Relaxed point defects in SrCaHf2O6 (P42/nmc)

Each is one defect in a periodic cell, named by the atoms that it adds and removes. Nearby atoms may have rearranged, and its site needn't be the most stable one. Unless it was free, the lattice is the bulk crystal's, which may come from another functional.

F in place of one O atom (Ca8FHf16O47Sr8, charge -1), loosely relaxed in r2SCAN+rVV10:
80
Lattice="-8.0635 -8.0635 0 8.0635 -8.0635 0 0 -8.0635 8.0658" pbc="T T T"
Hf -0.03 -8.067 0.003
Hf -3.992 -8.032 0.002
Hf 8.025 -8.034 0
O -2.052 -11.718 0.174
O -1.978 -3.659 0.184
O -2.023 -8.484 0.286
O 6.058 -8.487 0.285
O -0.268 -14.123 0.485
O -3.762 -6.059 0.482
O -0.299 -6.078 0.502
O 4.337 -6.078 0.496
Ca -6.046 -10.122 1.645
Ca 2.021 -10.251 1.67
Sr 2.016 -14.136 1.885
Sr 2.018 -6.116 1.879
O 0.392 -16.465 2.025
O -4.3 -11.723 2.021
O 0.046 -11.67 1.968
O 3.995 -11.671 1.971
O 0.354 -8.466 2.022
O 3.684 -8.457 2.022
O -4.42 -8.397 2.025
O 0.266 -3.646 2.023
Ca -1.994 -14.046 2.075
Ca -2.037 -5.973 2.071
Sr -1.995 -10.148 2.167
Sr 6.027 -10.15 2.168
O -2.007 -15.801 3.665
O -1.961 -12.407 3.726
O 5.997 -12.408 3.732
O -2.021 -7.73 3.661
O 0.272 -6.034 3.748
O -4.297 -14.1 3.751
O 0.349 -14.117 3.833
O 3.683 -14.117 3.829
Hf 0.031 -16.161 4.02
Hf -4.02 -12.064 4.01
Hf 8.052 -12.065 4.013
Hf 0.213 -12.048 4.003
Hf 3.818 -12.05 4.007
Hf -4.059 -8.097 4.019
Hf 0.02 -8.071 3.997
Hf 4.011 -8.073 3.999
O -0.4 -18.139 4.342
O -3.626 -10.076 4.338
O -6.045 -11.82 4.443
O -0.202 -10.079 4.388
O 4.226 -10.081 4.399
O 2.018 -16.435 4.513
O 2.017 -8.134 4.485
F 2.007 -11.814 5.295
Ca -1.974 -14.078 5.631
Ca 6.002 -14.081 5.636
Sr -6.048 -14.041 5.893
O -0.295 -20.561 6.041
Sr 2.026 -14.217 5.965
O -3.726 -12.489 6.042
Ca 2.013 -18.17 6.065
O -3.66 -15.815 6.056
O -0.333 -15.78 6.062
O 4.368 -15.781 6.06
O -0.325 -12.486 6.058
O 4.334 -12.498 6.054
Ca 2.019 -9.729 6.141
O -0.364 -7.744 6.055
Sr -2.075 -18.152 6.197
Sr -1.946 -10.105 6.197
O -4.408 -18.153 7.74
O 0.322 -18.158 7.661
O 3.709 -18.157 7.659
O -6.047 -15.827 7.733
O 0.38 -10.09 7.738
O 2.017 -15.82 7.842
O 2.018 -20.451 7.947
O 2.014 -12.56 7.982
Hf 0.004 -12.158 8.028
Hf 4.031 -12.157 8.024
Hf -0.061 -20.184 8.051
Hf 4.066 -16.133 8.064
Hf -3.97 -12.12 8.052

F in place of one O atom (Ca8FHf16O47Sr8, charge +1), relaxed in HSE06:
80
Lattice="-8.0635 -8.0635 0 8.0635 -8.0635 0 0 -8.0635 8.0658" pbc="T T T"
Hf -4.044 -12.069 0.018
Hf -0.013 -4.049 0
O 6.048 -8.418 0.234
O -2.01 -11.738 0.255
O -2.017 -8.419 0.277
O -2.039 -3.67 0.292
O -0.358 -14.115 0.353
O 4.388 -6.05 0.356
O -3.777 -6.026 0.503
O -0.266 -6.043 0.474
Ca 1.956 -10.021 1.661
Sr 2 -14.17 1.857
Sr 2.013 -6.054 1.858
O 0.328 -16.458 2.013
Ca -2.013 -14.115 2.028
O -4.367 -11.755 2.012
O 0.36 -11.761 2.016
F 3.636 -11.713 2.025
Ca -6.054 -10.07 2.024
O -4.385 -8.412 2.011
O 0.351 -8.411 2.014
O 3.691 -8.408 2.014
Ca -2.008 -6.068 2.042
O 0.347 -3.665 2.016
Sr -1.993 -10.071 2.183
Sr 6.106 -10.055 2.184
O 6.027 -12.339 3.534
O -2.009 -7.813 3.584
O -2.015 -15.784 3.68
O 3.706 -14.092 3.727
O -2.006 -12.437 3.675
O 0.338 -6.044 3.747
O -4.359 -14.113 3.777
O 0.333 -14.114 3.789
Hf 0.02 -16.141 4.031
Hf -4.05 -12.083 4.002
Hf 0.048 -12.074 4.031
Hf -4.005 -8.053 4.022
Hf -0.001 -8.062 4.025
Hf 3.999 -8.09 4.031
Hf -0.02 -4.04 4.023
Hf 4.08 -12.123 4.169
O -0.347 -18.14 4.314
O -3.682 -10.085 4.3
O -0.333 -10.083 4.318
O 4.396 -10.098 4.283
O 2.025 -16.428 4.415
O -6.05 -11.788 4.435
O 2.055 -11.832 4.473
O 2.014 -8.333 4.481
Ca -1.987 -14.128 5.632
Sr -6.088 -14.122 5.863
Sr 1.988 -14.132 5.899
O -0.342 -20.496 6.049
Ca 2.005 -18.119 6.03
O 4.37 -15.804 6.049
O -3.675 -12.473 6.03
Ca 1.994 -10.07 6.048
O -0.347 -7.734 6.048
O -3.675 -15.777 6.05
O -0.324 -15.785 6.051
O 4.433 -12.455 6.07
O -0.336 -12.443 6.052
Sr -2.008 -18.1 6.223
Sr -1.994 -10.061 6.188
Ca 6.077 -14.145 6.41
O 3.675 -18.179 7.735
O -4.344 -18.137 7.656
O 0.354 -18.136 7.713
O 0.305 -10.087 7.666
O 2.034 -20.517 7.846
O -6.049 -15.766 7.799
O 2.016 -15.797 7.825
O 2.022 -12.457 7.802
Hf -3.991 -12.161 7.935
Hf 0.003 -20.157 8.061
Hf -4.022 -16.106 8.06
Hf -0.031 -16.082 8.065
Hf 4.033 -16.136 8.063
Hf 0.015 -8.088 8.053

F in place of one O atom (Ca8FHf16O47Sr8, charge -1), relaxed in HSE06:
80
Lattice="-8.0635 -8.0635 0 8.0635 -8.0635 0 0 -8.0635 8.0658" pbc="T T T"
Hf 0.036 -12.073 0.028
Hf -8.038 -8.092 0.013
Hf 4.002 -8.128 0.019
Hf 0.029 -4.016 0.017
Hf 4.033 -12.1 0.132
O -3.596 -6.131 0.127
O -2.019 -11.788 0.198
O -2.008 -8.491 0.223
O 6.051 -8.401 0.287
O 4.388 -6.058 0.287
O -0.35 -6.05 0.335
O -2 -3.71 0.289
O -0.336 -14.118 0.384
Sr 2.076 -14.234 1.89
F 3.888 -10.885 1.946
Sr 2.047 -6.065 1.864
Ca -2.12 -5.999 1.946
O 0.356 -16.518 2.016
Ca -2.049 -14.113 1.977
O -4.357 -11.806 2
O 0.249 -11.668 2.01
O -4.37 -8.367 2.001
O 0.315 -8.351 2.01
O 3.568 -8.229 2.008
O 0.376 -3.674 2.017
Sr -2.021 -10.094 2.172
Sr 6.22 -10.052 2.193
Ca -5.993 -10.089 2.401
Ca 1.878 -9.958 2.43
O -2.004 -15.844 3.539
O -2.012 -12.402 3.595
O 6.076 -12.328 3.575
O -2.023 -7.745 3.562
O 0.385 -14.106 3.744
O -4.403 -14.107 3.805
O 0.424 -6.036 3.777
O 3.593 -14.167 3.93
Hf 4.063 -12.122 3.899
Hf -3.999 -16.129 4.027
Hf -0.029 -12.113 4.027
Hf -0.014 -16.1 4.058
Hf 4.073 -16.097 4.073
Hf -3.997 -12.123 4.076
Hf -0.059 -8.001 4.069
Hf -0.001 -4.06 4.06
O 2.029 -11.696 4.229
O -3.679 -10.091 4.237
O -0.316 -18.14 4.298
O -0.334 -10.058 4.27
O 4.389 -10.063 4.268
O 2.016 -16.496 4.387
O -6.031 -11.727 4.396
O 1.995 -8.413 4.39
Sr -6 -14.095 5.923
Sr 2.038 -14.098 5.884
O -3.665 -15.857 6.01
O -0.365 -15.766 6.034
O 4.329 -12.461 5.987
O -0.31 -12.425 6.034
Ca 2.023 -10.101 6.001
O -0.3 -20.537 6.055
Ca 2.04 -18.133 6.064
O 4.439 -15.862 6.063
O -3.705 -12.432 6.074
O -0.371 -7.693 6.059
Sr -2.04 -18.182 6.179
Sr -2.052 -10.097 6.233
Ca -2.055 -14.102 6.359
Ca 6.011 -14.096 6.418
O -4.329 -18.172 7.584
O 0.287 -18.151 7.596
O 3.766 -18.149 7.585
O 0.261 -10.084 7.584
O 2.007 -15.794 7.727
O -6.043 -15.786 7.76
O 2.012 -12.479 7.779
O 2.038 -20.537 7.896
Hf -4.027 -16.177 8.038
Hf 4.009 -12.085 8.034
Hf 0.004 -16.15 8.062

F in place of one O atom (Ca8FHf16O47Sr8, atomic moments summing to 0.7 μB), relaxed in HSE06:
80
Lattice="-8.0635 -8.0635 0 8.0635 -8.0635 0 0 -8.0635 8.0658" pbc="T T T"
Hf -4.053 -12.056 0.04
Hf 0.038 -12.057 0.02
Hf -8.034 -8.093 0.007
Hf -4.049 -8.091 0.007
Hf 0.032 -8.095 0.018
Hf 4.009 -8.096 0.016
Hf 0.026 -3.996 0.014
O -2.01 -8.379 0.238
O 6.051 -8.376 0.234
O -2.007 -11.774 0.257
O -0.322 -6.044 0.343
O -2.033 -3.705 0.268
O -0.317 -14.107 0.364
O -3.707 -6.027 0.378
O 4.357 -6.045 0.369
Sr 2.004 -14.181 1.83
Sr 2.018 -6.054 1.836
O 0.366 -16.466 2.001
Ca -2.007 -14.097 2.016
O -4.402 -11.724 2.009
O 0.379 -11.72 2.008
F 3.652 -11.69 1.99
O -4.405 -8.397 1.998
O 0.362 -8.397 2.009
O 3.665 -8.432 2.004
Ca -1.999 -6.044 2.006
O 0.36 -3.67 2.005
Sr -1.993 -10.065 2.198
Sr 6.106 -10.047 2.197
Ca -6.054 -10.062 2.43
Ca 1.963 -10.015 2.491
O -2.012 -15.859 3.549
O -2.01 -12.328 3.549
O 6.027 -12.317 3.515
O -2.014 -7.803 3.543
O -4.382 -14.102 3.719
O 0.348 -14.1 3.716
O 3.692 -14.072 3.693
O 0.343 -6.032 3.712
Hf -3.994 -16.091 4.041
Hf -0.027 -16.093 4.042
Hf 4.068 -16.082 4.038
Hf -4.006 -12.103 4.01
Hf -0.022 -12.11 4.04
Hf 8.031 -12.105 4.047
Hf -0.039 -8.016 4.049
Hf 4.097 -12.129 4.174
O 4.346 -10.09 4.239
O -0.311 -18.13 4.279
O -3.719 -10.064 4.273
O -0.288 -10.065 4.271
O 2.02 -16.424 4.378
O -6.047 -11.758 4.403
O 2.048 -11.757 4.372
O 2.017 -8.373 4.388
Sr -6.078 -14.113 5.847
Sr 1.983 -14.123 5.879
O -0.347 -20.52 6.043
Ca 2.011 -18.092 6.022
O -3.661 -15.771 6.037
O -0.331 -15.77 6.039
O 4.383 -15.761 6.039
O -3.653 -12.482 6.022
O -0.346 -12.445 6.037
Ca 2.006 -10.053 6.046
O -0.355 -7.698 6.041
O 4.427 -12.465 6.067
Sr -2.003 -18.117 6.234
Sr -1.997 -10.033 6.198
Ca -1.962 -14.147 6.425
Ca 6.072 -14.125 6.519
O 3.783 -18.16 7.584
O -4.279 -18.142 7.578
O 0.26 -18.14 7.576
O 0.245 -10.075 7.578
O -6.043 -15.779 7.735
O 2.02 -15.78 7.748
O 2.041 -20.53 7.792
O 2.021 -12.442 7.753
Hf -4.024 -12.099 7.924
